Relaxed structures from a DFT study of the aqueous cleavage of the Ga-As bond of Ga(OH)2(H2O)-AsH2 (a cluster model of GaAs) by water (helped by NH3); 3 further explicit waters, hydrolysis

They can include metastable forms and fragments. Learned potentials proposed many of the starting structures.

The reactants' complex (1 As, 1 Ga, 17 H, 1 N and 7 O atoms, singlet), relaxed in B3LYP-D4 in a continuum of water:
27
pbc="F F F"
O 1.298 -0.962 0.127
Ga -0.244 -1.48 1.116
O -1.622 -1.808 -0.149
O 1.413 2.604 -1.136
As 0.054 -3.295 2.728
O 0.896 0.143 -2.33
N -1.236 2.013 -0.151
O -0.719 0.203 1.83
O -1.896 -0.01 -2.056
O 2.455 1.27 1.09
H 1.94 -1.687 0.091
H -1.606 -2.725 -0.46
H 1.284 1.793 -1.686
H 1.85 2.253 -0.326
H 1.494 -2.894 3.042
H 0.488 -4.284 1.648
H -0.081 0.114 -2.416
H 1.062 -0.312 -1.463
H -1.651 1.451 -0.919
H -1.067 1.363 0.67
H -1.865 2.775 0.114
H -1.444 0.127 2.467
H -0.324 2.395 -0.478
H -1.852 -0.748 -1.374
H -2.627 -0.226 -2.652
H 1.962 1.51 1.888
H 2.039 0.417 0.785

The products' complex (1 As, 1 Ga, 17 H, 1 N and 7 O atoms, singlet), relaxed in B3LYP-D4 in a continuum of water:
27
pbc="F F F"
O 1.045 -1.519 -2.375
Ga -0.17 -0.657 -1.271
O -1.849 -0.8 -2.079
O -0.337 -1.362 0.447
As 3.562 -1.461 0.538
O -1.859 2.31 0.271
N -0.644 0.655 2.258
O 0.312 1.131 -0.946
O -3.764 0.62 -0.864
O 1.885 1.574 1.219
H 1.935 -1.508 -1.994
H -1.815 -0.646 -3.034
H -1.261 1.327 1.758
H -0.831 -2.195 0.455
H 2.749 -2.745 0.454
H 4.837 -2.179 0.963
H 2.487 0.808 1.239
H -2.604 1.767 -0.079
H 0.317 1.044 2.244
H -0.619 -0.233 1.689
H -0.965 0.49 3.215
H 0.639 1.562 -1.75
H -1.077 1.983 -0.238
H -3.082 0.061 -1.333
H -4.189 0.021 -0.233
H 1.365 1.438 0.383
H 3.934 -1.485 -0.94

An intermediate (1 As, 1 Ga, 17 H, 1 N and 7 O atoms, singlet), relaxed in B3LYP-D4 in a continuum of water:
27
pbc="F F F"
O 0.456 1.141 -1.208
Ga -0.197 -0.611 -1.454
O 1.337 -1.636 -1.828
O 2.344 0.933 0.763
As -2.138 -0.935 -2.888
O 0.605 1.592 2.744
N -0.515 -1.028 0.508
O -1.091 2.41 0.654
O -3.095 0.538 0.751
O 2.828 -1.79 0.388
H 0.639 1.6 -2.041
H 1.116 -2.465 -2.278
H -0.569 2.185 1.457
H 2.586 -0.02 0.702
H -2.841 0.304 -2.339
H -2.818 -1.86 -1.88
H 0.262 0.783 3.152
H 0.215 -0.619 1.099
H -2.429 1.271 0.703
H 1.282 1.283 2.085
H -1.42 -0.637 0.807
H 3.743 -1.991 0.144
H -0.552 2.023 -0.081
H 1.73 1.07 -0.002
H -0.529 -2.036 0.687
H 2.316 -1.812 -0.469
H -3.265 0.306 -0.176

An intermediate (1 As, 1 Ga, 17 H, 1 N and 7 O atoms, singlet), relaxed in B3LYP-D4 in a continuum of water:
27
pbc="F F F"
O -2.27 0.27 -0.99
Ga -0.483 -0.212 -0.84
O 0.062 -0.112 0.918
O -0.074 -1.877 -1.562
As 0.932 1.49 -2
O 2.74 -0.722 0.9
N -1.493 -1.661 2.576
O 2.621 -2.12 -1.562
O 0.013 2.48 1.611
O -2.319 2.848 0.054
H -2.585 0.212 -1.905
H -0.502 -0.681 1.528
H -0.454 -1.986 -2.447
H -0.144 2.546 2.565
H 2.399 1.417 -1.703
H 0.609 2.923 -1.706
H 1.78 -0.496 0.969
H 2.792 -1.23 0.062
H -1.452 -2.652 2.325
H -2.478 -1.389 2.526
H -1.224 -1.599 3.561
H 2.84 -3.059 -1.466
H 1.628 -2.09 -1.609
H 0.05 1.501 1.419
H 0.902 1.449 -3.498
H -1.525 2.797 0.63
H -2.365 1.953 -0.356
